Computed properties of Li2CdCl2Br2 (Cmmm)

Li2CdCl2Br2 was derived from Li2MgCl2Br2 (Cmmm; itself a constructed crystal) by replacing Mg by Cd.

How was it computed?
Structure relaxed by r2SCAN in our DFT code. Relaxed separately: the hybrid HSE06 (our DFT code) and PBEsol (our DFT code).

Computing times, on virtual CPUs of a shared AMD EPYC server
Method | k-points | One run
r2SCAN (our DFT code) | 4×4×7 | 33 s on 1 CPU
PBEsol (our DFT code) | 4×4×7 | 17 s on 1 CPU
r2SCAN+D4 (our DFT code) | 4×4×7 | 39 s on 1 CPU
MS1 (VASP) | 4×4×7 | not given
PBE0 (VASP) | 3×3×4 | not given
HSE06 (our DFT code) | 3×3×4 | 45 s on 1 CPU
One run is the wall time to compute the 7-atom cell from scratch, at fixed geometry with those k-points, plus any analysis of its bands, orbitals and charges, which differs between methods. Semilocal runs correct the energies, forces and stresses of PBE0 (VASP) and HSE06 (our DFT code) for a coarse k-mesh, and a single run's time leaves them out.

The formation energy's elemental references include the Br2 molecule. The HSE06 k-mesh is coarse, which can put its gap about 0.05 eV off.

Where are the atoms?
data_Li2CdCl2Br2
_symmetry_space_group_name_H-M 'Cmmm'
_symmetry_Int_Tables_number 65
_cell_length_a 7.491
_cell_length_b 11.143
_cell_length_c 3.819
_cell_angle_alpha 90
_cell_angle_beta 90
_cell_angle_gamma 90
loop_
_atom_site_label
_atom_site_fract_x
_atom_site_fract_y
_atom_site_fract_z
Li1 0.25 0.25 0
Cd1 0 0.5 0.5
Cl1 0 0.2603 0.5
Br1 0.2392 0 0

What does the calculation predict?
Band gap (eV): r2SCAN gives 3.78, HSE06 gives 4.38, PBEsol gives 3.01
Formation energy (eV/atom): r2SCAN gives −1.650, HSE06 gives −1.525, PBEsol gives −1.467
Volume per atom (Å³): r2SCAN gives 22.77, HSE06 gives 23.04, PBEsol gives 21.97
Mean static permittivity: r2SCAN gives 27.1, PBEsol gives 17.2
Bulk modulus (GPa): HSE06 gives 23, PBEsol gives 25
Harmonic-mean electron mass (m_e): r2SCAN gives 0.354, HSE06 gives 0.338, PBEsol gives 0.312

In r2SCAN the gap is indirect; the valence edge is mainly Br p.

What is known of its stability?
At 0 K, r2SCAN finds no imaginary vibration at the zone centre, though HSE06 finds it unstable, with imaginary vibration at the zone centre (down to 53i cm⁻¹).